Relaxed structures from a DFT study of gaseous WO2(NMe2); name: (dimethylamido)dioxotungsten

They can include metastable forms and fragments. An ion may have rearranged or come apart. Learned potentials proposed many of the starting structures.

The neutral form of WO2(NMe2) (2 C, 6 H, 1 N, 2 O and 1 W atoms, doublet), relaxed in ωB97X-D3(BJ):
12
pbc="F F F"
W -1.936 0.249 0.117
O -2.745 -0.589 1.376
O -2.777 0.442 -1.364
C 0.761 0.425 -1.151
N -0.014 0.13 0.051
C 0.794 -0.431 1.129
H 1.258 -0.481 -1.516
H 0.112 0.808 -1.939
H 1.527 1.176 -0.929
H 1.29 -1.349 0.796
H 0.168 -0.666 1.992
H 1.561 0.287 1.437

The cation of WO2(NMe2) (2 C, 6 H, 1 N, 2 O and 1 W atoms, charge +1, singlet), relaxed in ωB97X-D3(BJ):
12
pbc="F F F"
W -1.914 0.473 0.21
O -2.442 -0.775 1.21
O -2.482 0.214 -1.355
C 0.696 0.459 -1.153
N -0.052 0.263 0.1
C 0.729 -0.413 1.15
H 1.062 -0.509 -1.504
H 0.064 0.907 -1.918
H 1.546 1.115 -0.952
H 1.083 -1.373 0.768
H 0.124 -0.577 2.04
H 1.586 0.215 1.404

The anion of WO2(NMe2) (2 C, 6 H, 1 N, 2 O and 1 W atoms, charge -1, singlet), relaxed in ωB97X-D3(BJ):
12
pbc="F F F"
W -1.972 0.058 0.049
O -2.831 -0.445 1.477
O -2.874 0.608 -1.336
C 0.783 0.399 -1.146
N -0.004 0.001 -0.001
C 0.81 -0.445 1.107
H 1.398 -0.437 -1.518
H 0.131 0.728 -1.958
H 1.463 1.228 -0.894
H 1.428 -1.312 0.825
H 0.178 -0.735 1.948
H 1.49 0.352 1.447
